Relaxed structures from a DFT study of these cases:
- a 2-atom Rh cluster on Rh(111)
- a single Rh adatom on Rh(111)
- a 3-atom Rh cluster on Rh(111)
- a 4-atom Rh cluster on Rh(111)
- a 5-atom Rh cluster on Rh(111)
- a 6-atom Rh cluster on Rh(111)

They can include metastable forms and reference structures, such as a clean host or a free molecule. Learned potentials proposed many of the starting structures, and made any amorphous part.

A slab (Rh67, net moment 3.6 μB), relaxed in r2SCAN+rVV10 with the first 32 atoms held:
67
Lattice="10.7147 0 0 5.3573 9.2792 0 0 0 25.1" pbc="T T F"
Rh 1.339 0.774 2
Rh 4.019 0.774 2
Rh 6.696 0.774 2
Rh 9.376 0.774 2
Rh 2.679 3.093 2
Rh 5.357 3.093 2
Rh 8.036 3.093 2
Rh 10.715 3.093 2
Rh 4.019 5.412 2
Rh 6.696 5.412 2
Rh 9.376 5.412 2
Rh 12.054 5.412 2
Rh 5.357 7.732 2
Rh 8.036 7.732 2
Rh 10.715 7.732 2
Rh 13.393 7.732 2
Rh 2.679 1.546 4.187
Rh 5.357 1.546 4.187
Rh 8.036 1.546 4.187
Rh 10.715 1.546 4.187
Rh 4.019 3.866 4.187
Rh 6.696 3.866 4.187
Rh 9.376 3.866 4.187
Rh 12.054 3.866 4.187
Rh 5.357 6.186 4.187
Rh 8.036 6.186 4.187
Rh 10.715 6.186 4.187
Rh 13.393 6.186 4.187
Rh 6.696 8.506 4.187
Rh 9.376 8.506 4.187
Rh 12.054 8.506 4.187
Rh 14.733 8.506 4.187
Rh 0.006 0.005 6.344
Rh 2.672 0.005 6.343
Rh 5.355 0.001 6.344
Rh 8.038 0.001 6.344
Rh 1.339 2.319 6.343
Rh 4.01 2.323 6.343
Rh 6.696 2.322 6.341
Rh 9.383 2.323 6.343
Rh 2.677 4.631 6.343
Rh 5.356 4.638 6.346
Rh 8.037 4.638 6.346
Rh 10.715 4.631 6.343
Rh 4.02 6.958 6.341
Rh 6.696 6.961 6.346
Rh 9.373 6.958 6.341
Rh 12.054 6.956 6.344
Rh 1.339 0.719 8.541
Rh 4.035 0.763 8.527
Rh 6.696 0.77 8.502
Rh 9.358 0.763 8.527
Rh 2.725 3.12 8.541
Rh 5.37 3.092 8.509
Rh 8.023 3.092 8.509
Rh 10.668 3.119 8.541
Rh 4.024 5.424 8.509
Rh 6.696 5.413 8.504
Rh 9.369 5.424 8.509
Rh 12.054 5.432 8.527
Rh 5.35 7.721 8.509
Rh 8.043 7.721 8.509
Rh 10.717 7.734 8.502
Rh 13.39 7.734 8.502
Rh 2.626 1.577 10.569
Rh 10.767 1.577 10.569
Rh 12.054 3.806 10.569

A slab (Rh67, net moment 3.8 μB), relaxed in RPBE with the first 32 atoms held:
67
Lattice="10.9002 0 0 5.4501 9.4399 0 0 0 25.5347" pbc="T T F"
Rh 1.362 0.787 2.035
Rh 4.088 0.787 2.035
Rh 6.812 0.787 2.035
Rh 9.538 0.787 2.035
Rh 2.725 3.147 2.035
Rh 5.45 3.147 2.035
Rh 8.175 3.147 2.035
Rh 10.9 3.147 2.035
Rh 4.088 5.506 2.035
Rh 6.812 5.506 2.035
Rh 9.538 5.506 2.035
Rh 12.262 5.506 2.035
Rh 5.45 7.866 2.035
Rh 8.175 7.866 2.035
Rh 10.9 7.866 2.035
Rh 13.625 7.866 2.035
Rh 2.725 1.573 4.259
Rh 5.45 1.573 4.259
Rh 8.175 1.573 4.259
Rh 10.9 1.573 4.259
Rh 4.088 3.933 4.259
Rh 6.812 3.933 4.259
Rh 9.538 3.933 4.259
Rh 12.262 3.933 4.259
Rh 5.45 6.293 4.259
Rh 8.175 6.293 4.259
Rh 10.9 6.293 4.259
Rh 13.625 6.293 4.259
Rh 6.812 8.653 4.259
Rh 9.538 8.653 4.259
Rh 12.262 8.653 4.259
Rh 14.988 8.653 4.259
Rh 5.444 0.003 6.45
Rh 8.18 0.003 6.449
Rh 1.362 2.36 6.44
Rh 6.812 2.363 6.44
Rh 5.449 4.719 6.446
Rh 8.176 4.719 6.445
Rh 4.09 7.078 6.44
Rh 6.812 7.081 6.445
Rh 9.534 7.078 6.439
Rh 12.262 7.073 6.449
Rh 0.008 0.006 6.453
Rh 2.716 0.005 6.453
Rh 4.078 2.364 6.453
Rh 9.547 2.364 6.453
Rh 2.724 4.709 6.453
Rh 10.901 4.709 6.453
Rh 6.812 0.784 8.632
Rh 5.464 3.148 8.642
Rh 8.16 3.148 8.642
Rh 4.096 5.518 8.642
Rh 6.812 5.506 8.634
Rh 9.529 5.518 8.642
Rh 5.444 7.853 8.642
Rh 8.181 7.853 8.642
Rh 10.902 7.867 8.632
Rh 13.623 7.867 8.632
Rh 1.362 0.733 8.678
Rh 4.104 0.777 8.674
Rh 9.52 0.776 8.674
Rh 2.771 3.173 8.678
Rh 10.854 3.173 8.678
Rh 12.263 5.526 8.674
Rh 2.663 1.609 10.737
Rh 10.961 1.608 10.737
Rh 12.262 3.862 10.737

A slab (Rh68), relaxed in PBEsol with the first 32 atoms held:
68
Lattice="10.692 0 0 5.346 9.2596 0 0 0 25.047" pbc="T T F"
Rh 1.336 0.772 1.996
Rh 4.01 0.772 1.996
Rh 6.682 0.772 1.996
Rh 9.356 0.772 1.996
Rh 2.673 3.087 1.996
Rh 5.346 3.087 1.996
Rh 8.019 3.087 1.996
Rh 10.692 3.087 1.996
Rh 4.01 5.401 1.996
Rh 6.682 5.401 1.996
Rh 9.356 5.401 1.996
Rh 12.028 5.401 1.996
Rh 5.346 7.716 1.996
Rh 8.019 7.716 1.996
Rh 10.692 7.716 1.996
Rh 13.365 7.716 1.996
Rh 2.673 1.543 4.178
Rh 5.346 1.543 4.178
Rh 8.019 1.543 4.178
Rh 10.692 1.543 4.178
Rh 4.01 3.858 4.178
Rh 6.682 3.858 4.178
Rh 9.356 3.858 4.178
Rh 12.028 3.858 4.178
Rh 5.346 6.173 4.178
Rh 8.019 6.173 4.178
Rh 10.692 6.173 4.178
Rh 13.365 6.173 4.178
Rh 6.682 8.488 4.178
Rh 9.356 8.488 4.178
Rh 12.028 8.488 4.178
Rh 14.702 8.488 4.178
Rh 0.006 0.001 6.335
Rh 2.674 0.003 6.342
Rh 5.34 0.002 6.332
Rh 8.024 0.002 6.329
Rh 1.338 2.316 6.323
Rh 4.01 2.317 6.328
Rh 6.676 2.325 6.335
Rh 9.359 2.32 6.335
Rh 2.675 4.629 6.328
Rh 5.344 4.628 6.338
Rh 8.016 4.632 6.335
Rh 10.695 4.629 6.342
Rh 4.015 6.934 6.335
Rh 6.683 6.94 6.335
Rh 9.351 6.942 6.326
Rh 12.028 6.939 6.331
Rh 2.683 3.092 8.441
Rh 1.333 0.711 8.497
Rh 4.035 0.742 8.525
Rh 6.689 0.769 8.473
Rh 9.348 0.767 8.53
Rh 5.373 3.067 8.524
Rh 8.005 3.085 8.487
Rh 10.638 3.113 8.497
Rh 4.006 5.435 8.524
Rh 6.682 5.401 8.498
Rh 9.345 5.41 8.491
Rh 12.016 5.438 8.525
Rh 5.338 7.704 8.487
Rh 8.021 7.702 8.491
Rh 10.694 7.717 8.473
Rh 13.366 7.722 8.473
Rh 2.685 1.605 10.513
Rh 10.811 1.612 10.514
Rh 3.966 3.834 10.504
Rh 12.088 3.837 10.513

A slab (Rh68, net moment 2.9 μB), relaxed in PBEsol with the first 32 atoms held:
68
Lattice="10.692 0 0 5.346 9.2596 0 0 0 25.047" pbc="T T F"
Rh 1.336 0.772 1.996
Rh 4.01 0.772 1.996
Rh 6.682 0.772 1.996
Rh 9.356 0.772 1.996
Rh 2.673 3.087 1.996
Rh 5.346 3.087 1.996
Rh 8.019 3.087 1.996
Rh 10.692 3.087 1.996
Rh 4.01 5.401 1.996
Rh 6.682 5.401 1.996
Rh 9.356 5.401 1.996
Rh 12.028 5.401 1.996
Rh 5.346 7.716 1.996
Rh 8.019 7.716 1.996
Rh 10.692 7.716 1.996
Rh 13.365 7.716 1.996
Rh 2.673 1.543 4.178
Rh 5.346 1.543 4.178
Rh 8.019 1.543 4.178
Rh 10.692 1.543 4.178
Rh 4.01 3.858 4.178
Rh 6.682 3.858 4.178
Rh 9.356 3.858 4.178
Rh 12.028 3.858 4.178
Rh 5.346 6.173 4.178
Rh 8.019 6.173 4.178
Rh 10.692 6.173 4.178
Rh 13.365 6.173 4.178
Rh 6.682 8.488 4.178
Rh 9.356 8.488 4.178
Rh 12.028 8.488 4.178
Rh 14.702 8.488 4.178
Rh 8.019 0.003 6.324
Rh 1.334 2.302 6.341
Rh 4.012 2.302 6.341
Rh 6.686 2.32 6.334
Rh 9.351 2.32 6.334
Rh 2.673 4.627 6.328
Rh 5.35 4.628 6.332
Rh 8.019 4.633 6.329
Rh 10.687 4.628 6.332
Rh 4.014 6.945 6.332
Rh 6.681 6.942 6.327
Rh 9.357 6.941 6.327
Rh 12.023 6.945 6.332
Rh 5.346 9.254 6.341
Rh 8.019 9.255 6.316
Rh 10.691 9.254 6.341
Rh 8.019 7.73 8.432
Rh 1.303 0.802 8.514
Rh 4.042 0.802 8.514
Rh 6.691 0.781 8.483
Rh 9.346 0.781 8.483
Rh 2.673 3.087 8.493
Rh 5.336 3.085 8.49
Rh 8.019 3.073 8.536
Rh 10.702 3.085 8.489
Rh 3.991 5.399 8.486
Rh 6.623 5.378 8.485
Rh 9.414 5.378 8.486
Rh 12.046 5.399 8.486
Rh 5.295 7.736 8.521
Rh 10.743 7.736 8.521
Rh 13.365 7.723 8.48
Rh 8.019 4.786 10.49
Rh 6.726 7.002 10.5
Rh 9.312 7.002 10.5
Rh 8.019 9.222 10.496

A slab (Rh68), relaxed in PBEsol with the first 32 atoms held:
68
Lattice="10.692 0 0 5.346 9.2596 0 0 0 25.047" pbc="T T F"
Rh 1.336 0.772 1.996
Rh 4.01 0.772 1.996
Rh 6.682 0.772 1.996
Rh 9.356 0.772 1.996
Rh 2.673 3.087 1.996
Rh 5.346 3.087 1.996
Rh 8.019 3.087 1.996
Rh 10.692 3.087 1.996
Rh 4.01 5.401 1.996
Rh 6.682 5.401 1.996
Rh 9.356 5.401 1.996
Rh 12.028 5.401 1.996
Rh 5.346 7.716 1.996
Rh 8.019 7.716 1.996
Rh 10.692 7.716 1.996
Rh 13.365 7.716 1.996
Rh 2.673 1.543 4.178
Rh 5.346 1.543 4.178
Rh 8.019 1.543 4.178
Rh 10.692 1.543 4.178
Rh 4.01 3.858 4.178
Rh 6.682 3.858 4.178
Rh 9.356 3.858 4.178
Rh 12.028 3.858 4.178
Rh 5.346 6.173 4.178
Rh 8.019 6.173 4.178
Rh 10.692 6.173 4.178
Rh 13.365 6.173 4.178
Rh 6.682 8.488 4.178
Rh 9.356 8.488 4.178
Rh 12.028 8.488 4.178
Rh 14.702 8.488 4.178
Rh 4.01 2.315 6.33
Rh 6.692 2.32 6.34
Rh 9.356 2.325 6.336
Rh 12.019 2.321 6.34
Rh 5.356 4.635 6.34
Rh 8.018 4.629 6.313
Rh 10.693 4.629 6.314
Rh 13.356 4.635 6.34
Rh 4.01 6.947 6.325
Rh 6.692 6.939 6.336
Rh 9.356 6.946 6.314
Rh 12.02 6.939 6.336
Rh 8.019 9.248 6.34
Rh 10.692 9.249 6.34
Rh 5.344 9.259 6.325
Rh 13.367 9.258 6.325
Rh 9.356 5.401 8.388
Rh 1.338 0.772 8.478
Rh 4.01 0.783 8.493
Rh 6.682 0.772 8.478
Rh 9.356 0.769 8.476
Rh 7.999 3.037 8.518
Rh 10.713 3.037 8.518
Rh 2.683 3.081 8.493
Rh 5.336 3.081 8.493
Rh 4.01 5.4 8.478
Rh 6.629 5.409 8.518
Rh 12.082 5.409 8.518
Rh 5.344 7.718 8.476
Rh 13.368 7.718 8.476
Rh 7.986 7.759 8.518
Rh 10.725 7.759 8.518
Rh 8.04 4.642 10.453
Rh 10.671 4.642 10.453
Rh 9.356 6.921 10.453
Rh 9.355 5.401 12.34

A slab (Rh68, net moment 4.4 μB), relaxed in r2SCAN+rVV10 with the first 32 atoms held:
68
Lattice="10.7147 0 0 5.3573 9.2792 0 0 0 25.1" pbc="T T F"
Rh 1.339 0.774 2
Rh 4.019 0.774 2
Rh 6.696 0.774 2
Rh 9.376 0.774 2
Rh 2.679 3.093 2
Rh 5.357 3.093 2
Rh 8.036 3.093 2
Rh 10.715 3.093 2
Rh 4.019 5.412 2
Rh 6.696 5.412 2
Rh 9.376 5.412 2
Rh 12.054 5.412 2
Rh 5.357 7.732 2
Rh 8.036 7.732 2
Rh 10.715 7.732 2
Rh 13.393 7.732 2
Rh 2.679 1.546 4.187
Rh 5.357 1.546 4.187
Rh 8.036 1.546 4.187
Rh 10.715 1.546 4.187
Rh 4.019 3.866 4.187
Rh 6.696 3.866 4.187
Rh 9.376 3.866 4.187
Rh 12.054 3.866 4.187
Rh 5.357 6.186 4.187
Rh 8.036 6.186 4.187
Rh 10.715 6.186 4.187
Rh 13.393 6.186 4.187
Rh 6.696 8.506 4.187
Rh 9.376 8.506 4.187
Rh 12.054 8.506 4.187
Rh 14.733 8.506 4.187
Rh 0.005 0 6.347
Rh 5.352 0.001 6.346
Rh 8.037 0.001 6.348
Rh 1.338 2.319 6.336
Rh 4.014 2.32 6.334
Rh 9.377 2.324 6.347
Rh 2.677 4.636 6.334
Rh 9.37 6.956 6.342
Rh 12.052 6.955 6.346
Rh 2.675 0.005 6.352
Rh 6.691 2.326 6.351
Rh 5.351 4.636 6.354
Rh 8.031 4.639 6.353
Rh 10.717 4.634 6.353
Rh 4.02 6.951 6.351
Rh 6.694 6.955 6.353
Rh 1.335 0.717 8.539
Rh 4.038 0.746 8.545
Rh 6.698 0.772 8.504
Rh 9.37 0.77 8.546
Rh 2.684 3.096 8.465
Rh 8.016 3.09 8.517
Rh 10.664 3.117 8.539
Rh 6.695 5.412 8.523
Rh 9.364 5.419 8.514
Rh 12.04 5.444 8.544
Rh 5.345 7.717 8.517
Rh 8.036 7.719 8.514
Rh 10.715 7.732 8.502
Rh 13.393 7.734 8.504
Rh 5.373 3.076 8.553
Rh 4.011 5.435 8.552
Rh 2.699 1.602 10.577
Rh 10.817 1.606 10.582
Rh 3.988 3.85 10.572
Rh 12.113 3.856 10.577

A slab (Rh68, net moment 4.3 μB), relaxed in RPBE with the first 32 atoms held:
68
Lattice="10.9002 0 0 5.4501 9.4399 0 0 0 25.5347" pbc="T T F"
Rh 1.362 0.787 2.035
Rh 4.088 0.787 2.035
Rh 6.812 0.787 2.035
Rh 9.538 0.787 2.035
Rh 2.725 3.147 2.035
Rh 5.45 3.147 2.035
Rh 8.175 3.147 2.035
Rh 10.9 3.147 2.035
Rh 4.088 5.506 2.035
Rh 6.812 5.506 2.035
Rh 9.538 5.506 2.035
Rh 12.262 5.506 2.035
Rh 5.45 7.866 2.035
Rh 8.175 7.866 2.035
Rh 10.9 7.866 2.035
Rh 13.625 7.866 2.035
Rh 2.725 1.573 4.259
Rh 5.45 1.573 4.259
Rh 8.175 1.573 4.259
Rh 10.9 1.573 4.259
Rh 4.088 3.933 4.259
Rh 6.812 3.933 4.259
Rh 9.538 3.933 4.259
Rh 12.262 3.933 4.259
Rh 5.45 6.293 4.259
Rh 8.175 6.293 4.259
Rh 10.9 6.293 4.259
Rh 13.625 6.293 4.259
Rh 6.812 8.653 4.259
Rh 9.538 8.653 4.259
Rh 12.262 8.653 4.259
Rh 14.988 8.653 4.259
Rh 5.443 0.002 6.449
Rh 8.178 0.001 6.449
Rh 1.364 2.361 6.444
Rh 4.084 2.362 6.444
Rh 2.725 4.716 6.444
Rh 9.532 7.077 6.442
Rh 12.261 7.073 6.449
Rh 0.006 0 6.453
Rh 2.722 0.004 6.46
Rh 6.805 2.369 6.453
Rh 9.541 2.365 6.453
Rh 5.446 4.718 6.453
Rh 8.171 4.721 6.45
Rh 10.902 4.715 6.46
Rh 4.092 7.069 6.453
Rh 6.812 7.076 6.45
Rh 6.815 0.785 8.632
Rh 8.156 3.146 8.646
Rh 2.735 3.152 8.609
Rh 9.525 5.514 8.647
Rh 5.44 7.85 8.646
Rh 8.175 7.851 8.647
Rh 10.9 7.867 8.631
Rh 13.625 7.869 8.632
Rh 1.356 0.729 8.674
Rh 4.109 0.757 8.684
Rh 9.531 0.783 8.684
Rh 5.472 3.131 8.686
Rh 10.847 3.17 8.674
Rh 4.085 5.533 8.686
Rh 6.813 5.506 8.654
Rh 12.248 5.54 8.684
Rh 2.737 1.636 10.743
Rh 11.015 1.639 10.746
Rh 4.052 3.913 10.736
Rh 12.323 3.912 10.743

A slab (Rh68, net moment 0.3 μB), relaxed in r2SCAN+rVV10 with the first 32 atoms held:
68
Lattice="10.7147 0 0 5.3573 9.2792 0 0 0 25.1" pbc="T T F"
Rh 1.339 0.774 2
Rh 4.019 0.774 2
Rh 6.696 0.774 2
Rh 9.376 0.774 2
Rh 2.679 3.093 2
Rh 5.357 3.093 2
Rh 8.036 3.093 2
Rh 10.715 3.093 2
Rh 4.019 5.412 2
Rh 6.696 5.412 2
Rh 9.376 5.412 2
Rh 12.054 5.412 2
Rh 5.357 7.732 2
Rh 8.036 7.732 2
Rh 10.715 7.732 2
Rh 13.393 7.732 2
Rh 2.679 1.546 4.187
Rh 5.357 1.546 4.187
Rh 8.036 1.546 4.187
Rh 10.715 1.546 4.187
Rh 4.019 3.866 4.187
Rh 6.696 3.866 4.187
Rh 9.376 3.866 4.187
Rh 12.054 3.866 4.187
Rh 5.357 6.186 4.187
Rh 8.036 6.186 4.187
Rh 10.715 6.186 4.187
Rh 13.393 6.186 4.187
Rh 6.696 8.506 4.187
Rh 9.376 8.506 4.187
Rh 12.054 8.506 4.187
Rh 14.733 8.506 4.187
Rh 8.034 4.638 6.324
Rh 10.716 4.638 6.325
Rh 4.018 6.961 6.344
Rh 9.375 6.961 6.325
Rh 5.356 9.278 6.344
Rh 13.395 9.278 6.344
Rh 4.018 2.32 6.351
Rh 6.705 2.325 6.357
Rh 9.375 2.331 6.35
Rh 12.045 2.325 6.357
Rh 5.366 4.644 6.357
Rh 13.384 4.644 6.357
Rh 6.707 6.953 6.35
Rh 12.044 6.953 6.35
Rh 8.036 9.269 6.357
Rh 10.714 9.269 6.357
Rh 9.375 5.413 8.407
Rh 1.34 0.774 8.51
Rh 4.018 0.782 8.523
Rh 6.696 0.774 8.51
Rh 9.375 0.77 8.507
Rh 8.017 3.043 8.54
Rh 10.734 3.043 8.54
Rh 2.687 3.088 8.523
Rh 5.349 3.088 8.523
Rh 4.018 5.412 8.51
Rh 6.644 5.421 8.54
Rh 12.106 5.421 8.54
Rh 5.355 7.734 8.507
Rh 13.396 7.734 8.507
Rh 8.003 7.774 8.54
Rh 10.748 7.774 8.54
Rh 8.054 4.65 10.484
Rh 10.696 4.65 10.484
Rh 9.375 6.938 10.484
Rh 9.375 5.413 12.377

A slab (Rh68), relaxed in RPBE with the first 32 atoms held:
68
Lattice="10.9002 0 0 5.4501 9.4399 0 0 0 25.5347" pbc="T T F"
Rh 1.362 0.787 2.035
Rh 4.088 0.787 2.035
Rh 6.812 0.787 2.035
Rh 9.538 0.787 2.035
Rh 2.725 3.147 2.035
Rh 5.45 3.147 2.035
Rh 8.175 3.147 2.035
Rh 10.9 3.147 2.035
Rh 4.088 5.506 2.035
Rh 6.812 5.506 2.035
Rh 9.538 5.506 2.035
Rh 12.262 5.506 2.035
Rh 5.45 7.866 2.035
Rh 8.175 7.866 2.035
Rh 10.9 7.866 2.035
Rh 13.625 7.866 2.035
Rh 2.725 1.573 4.259
Rh 5.45 1.573 4.259
Rh 8.175 1.573 4.259
Rh 10.9 1.573 4.259
Rh 4.088 3.933 4.259
Rh 6.812 3.933 4.259
Rh 9.538 3.933 4.259
Rh 12.262 3.933 4.259
Rh 5.45 6.293 4.259
Rh 8.175 6.293 4.259
Rh 10.9 6.293 4.259
Rh 13.625 6.293 4.259
Rh 6.812 8.653 4.259
Rh 9.538 8.653 4.259
Rh 12.262 8.653 4.259
Rh 14.988 8.653 4.259
Rh 4.088 2.36 6.445
Rh 8.177 4.721 6.432
Rh 10.899 4.721 6.432
Rh 9.538 7.078 6.432
Rh 14.988 7.082 6.443
Rh 13.627 9.438 6.443
Rh 16.348 9.438 6.443
Rh 6.824 2.366 6.458
Rh 9.538 2.372 6.454
Rh 12.251 2.366 6.458
Rh 5.461 4.727 6.459
Rh 13.614 4.727 6.458
Rh 6.823 7.074 6.454
Rh 12.252 7.074 6.454
Rh 8.175 9.426 6.458
Rh 10.9 9.427 6.459
Rh 1.363 0.787 8.638
Rh 6.812 0.787 8.638
Rh 9.538 0.785 8.636
Rh 4.088 5.505 8.638
Rh 9.538 5.506 8.557
Rh 5.449 7.867 8.636
Rh 13.626 7.867 8.636
Rh 4.088 0.799 8.651
Rh 2.736 3.14 8.651
Rh 5.439 3.14 8.651
Rh 8.152 3.098 8.683
Rh 10.923 3.098 8.683
Rh 6.759 5.51 8.683
Rh 12.316 5.51 8.683
Rh 8.145 7.911 8.683
Rh 10.93 7.911 8.683
Rh 8.196 4.732 10.668
Rh 10.879 4.732 10.668
Rh 9.538 7.055 10.668
Rh 9.537 5.506 12.597

A slab (Rh69), relaxed in PBEsol with the first 32 atoms held:
69
Lattice="10.692 0 0 5.346 9.2596 0 0 0 25.047" pbc="T T F"
Rh 1.336 0.772 1.996
Rh 4.01 0.772 1.996
Rh 6.682 0.772 1.996
Rh 9.356 0.772 1.996
Rh 2.673 3.087 1.996
Rh 5.346 3.087 1.996
Rh 8.019 3.087 1.996
Rh 10.692 3.087 1.996
Rh 4.01 5.401 1.996
Rh 6.682 5.401 1.996
Rh 9.356 5.401 1.996
Rh 12.028 5.401 1.996
Rh 5.346 7.716 1.996
Rh 8.019 7.716 1.996
Rh 10.692 7.716 1.996
Rh 13.365 7.716 1.996
Rh 2.673 1.543 4.178
Rh 5.346 1.543 4.178
Rh 8.019 1.543 4.178
Rh 10.692 1.543 4.178
Rh 4.01 3.858 4.178
Rh 6.682 3.858 4.178
Rh 9.356 3.858 4.178
Rh 12.028 3.858 4.178
Rh 5.346 6.173 4.178
Rh 8.019 6.173 4.178
Rh 10.692 6.173 4.178
Rh 13.365 6.173 4.178
Rh 6.682 8.488 4.178
Rh 9.356 8.488 4.178
Rh 12.028 8.488 4.178
Rh 14.702 8.488 4.178
Rh 0.004 0 6.331
Rh 2.674 0.006 6.347
Rh 5.343 0 6.331
Rh 8.019 0.002 6.341
Rh 1.338 2.319 6.332
Rh 4.009 2.319 6.332
Rh 6.678 2.32 6.337
Rh 9.36 2.32 6.336
Rh 2.674 4.624 6.335
Rh 5.341 4.628 6.345
Rh 8.02 4.628 6.338
Rh 10.698 4.628 6.345
Rh 4.01 6.936 6.332
Rh 6.683 6.939 6.329
Rh 9.357 6.939 6.33
Rh 12.028 6.936 6.332
Rh 1.328 0.703 8.507
Rh 4.02 0.703 8.506
Rh 6.687 0.766 8.524
Rh 9.354 0.766 8.524
Rh 2.674 3.084 8.454
Rh 5.395 3.109 8.511
Rh 8.02 3.084 8.5
Rh 10.645 3.109 8.511
Rh 4.012 5.433 8.532
Rh 6.689 5.406 8.493
Rh 9.35 5.405 8.493
Rh 12.028 5.433 8.531
Rh 5.337 7.704 8.483
Rh 8.02 7.697 8.485
Rh 10.703 7.703 8.485
Rh 13.366 7.726 8.478
Rh 2.675 1.575 10.537
Rh 5.224 1.614 10.533
Rh 10.819 1.617 10.533
Rh 3.95 3.846 10.527
Rh 12.092 3.849 10.527

A slab (Rh69, net moment 2 μB), relaxed in PBEsol with the first 32 atoms held:
69
Lattice="10.692 0 0 5.346 9.2596 0 0 0 25.047" pbc="T T F"
Rh 1.336 0.772 1.996
Rh 4.01 0.772 1.996
Rh 6.682 0.772 1.996
Rh 9.356 0.772 1.996
Rh 2.673 3.087 1.996
Rh 5.346 3.087 1.996
Rh 8.019 3.087 1.996
Rh 10.692 3.087 1.996
Rh 4.01 5.401 1.996
Rh 6.682 5.401 1.996
Rh 9.356 5.401 1.996
Rh 12.028 5.401 1.996
Rh 5.346 7.716 1.996
Rh 8.019 7.716 1.996
Rh 10.692 7.716 1.996
Rh 13.365 7.716 1.996
Rh 2.673 1.543 4.178
Rh 5.346 1.543 4.178
Rh 8.019 1.543 4.178
Rh 10.692 1.543 4.178
Rh 4.01 3.858 4.178
Rh 6.682 3.858 4.178
Rh 9.356 3.858 4.178
Rh 12.028 3.858 4.178
Rh 5.346 6.173 4.178
Rh 8.019 6.173 4.178
Rh 10.692 6.173 4.178
Rh 13.365 6.173 4.178
Rh 6.682 8.488 4.178
Rh 9.356 8.488 4.178
Rh 12.028 8.488 4.178
Rh 14.702 8.488 4.178
Rh 2.67 0.003 6.336
Rh 5.345 0.005 6.347
Rh 8.016 0.011 6.319
Rh 4.006 2.319 6.333
Rh 6.676 2.322 6.328
Rh 9.363 2.312 6.33
Rh 2.676 4.626 6.323
Rh 5.341 4.633 6.341
Rh 8.01 4.633 6.327
Rh 10.681 4.628 6.32
Rh 4.015 6.945 6.323
Rh 6.678 6.947 6.333
Rh 9.351 6.945 6.347
Rh 12.027 6.946 6.295
Rh 1.34 2.322 6.355
Rh 5.343 9.255 6.355
Rh 12.005 5.404 8.382
Rh 13.353 7.737 8.383
Rh 1.333 0.774 8.493
Rh 3.992 0.789 8.496
Rh 9.355 0.786 8.503
Rh 5.365 3.069 8.487
Rh 8.024 3.085 8.473
Rh 10.681 3.082 8.504
Rh 4.056 5.375 8.51
Rh 6.708 5.395 8.486
Rh 7.997 7.724 8.495
Rh 10.661 7.736 8.507
Rh 6.673 0.777 8.564
Rh 2.677 3.071 8.56
Rh 9.347 5.409 8.564
Rh 5.362 7.722 8.56
Rh 13.159 4.828 10.49
Rh 10.92 6.117 10.525
Rh 14.428 7.026 10.49
Rh 12.192 8.32 10.525
Rh 12.698 6.559 12.253

A slab (Rh69, net moment 5.4 μB), relaxed in r2SCAN+rVV10 with the first 32 atoms held:
69
Lattice="10.7147 0 0 5.3573 9.2792 0 0 0 25.1" pbc="T T F"
Rh 1.339 0.774 2
Rh 4.019 0.774 2
Rh 6.696 0.774 2
Rh 9.376 0.774 2
Rh 2.679 3.093 2
Rh 5.357 3.093 2
Rh 8.036 3.093 2
Rh 10.715 3.093 2
Rh 4.019 5.412 2
Rh 6.696 5.412 2
Rh 9.376 5.412 2
Rh 12.054 5.412 2
Rh 5.357 7.732 2
Rh 8.036 7.732 2
Rh 10.715 7.732 2
Rh 13.393 7.732 2
Rh 2.679 1.546 4.187
Rh 5.357 1.546 4.187
Rh 8.036 1.546 4.187
Rh 10.715 1.546 4.187
Rh 4.019 3.866 4.187
Rh 6.696 3.866 4.187
Rh 9.376 3.866 4.187
Rh 12.054 3.866 4.187
Rh 5.357 6.186 4.187
Rh 8.036 6.186 4.187
Rh 10.715 6.186 4.187
Rh 13.393 6.186 4.187
Rh 6.696 8.506 4.187
Rh 9.376 8.506 4.187
Rh 12.054 8.506 4.187
Rh 14.733 8.506 4.187
Rh 0.004 0.001 6.344
Rh 5.353 0.002 6.344
Rh 1.343 2.32 6.338
Rh 4.014 2.32 6.338
Rh 6.693 2.324 6.347
Rh 9.379 2.324 6.347
Rh 2.679 4.633 6.341
Rh 4.019 6.953 6.348
Rh 6.697 6.956 6.346
Rh 9.375 6.956 6.346
Rh 12.053 6.953 6.348
Rh 2.679 0.008 6.356
Rh 8.036 0.001 6.353
Rh 5.352 4.633 6.354
Rh 8.036 4.636 6.356
Rh 10.72 4.633 6.354
Rh 1.332 0.717 8.543
Rh 4.026 0.717 8.543
Rh 6.706 0.766 8.543
Rh 9.366 0.766 8.543
Rh 2.679 3.102 8.482
Rh 5.397 3.112 8.54
Rh 8.036 3.09 8.53
Rh 10.675 3.112 8.54
Rh 4.024 5.44 8.545
Rh 6.703 5.42 8.517
Rh 9.369 5.42 8.517
Rh 12.048 5.44 8.545
Rh 5.348 7.719 8.514
Rh 8.036 7.717 8.507
Rh 10.724 7.719 8.513
Rh 13.393 7.739 8.505
Rh 2.679 1.608 10.607
Rh 5.292 1.596 10.579
Rh 10.78 1.597 10.579
Rh 3.984 3.841 10.605
Rh 12.088 3.84 10.605
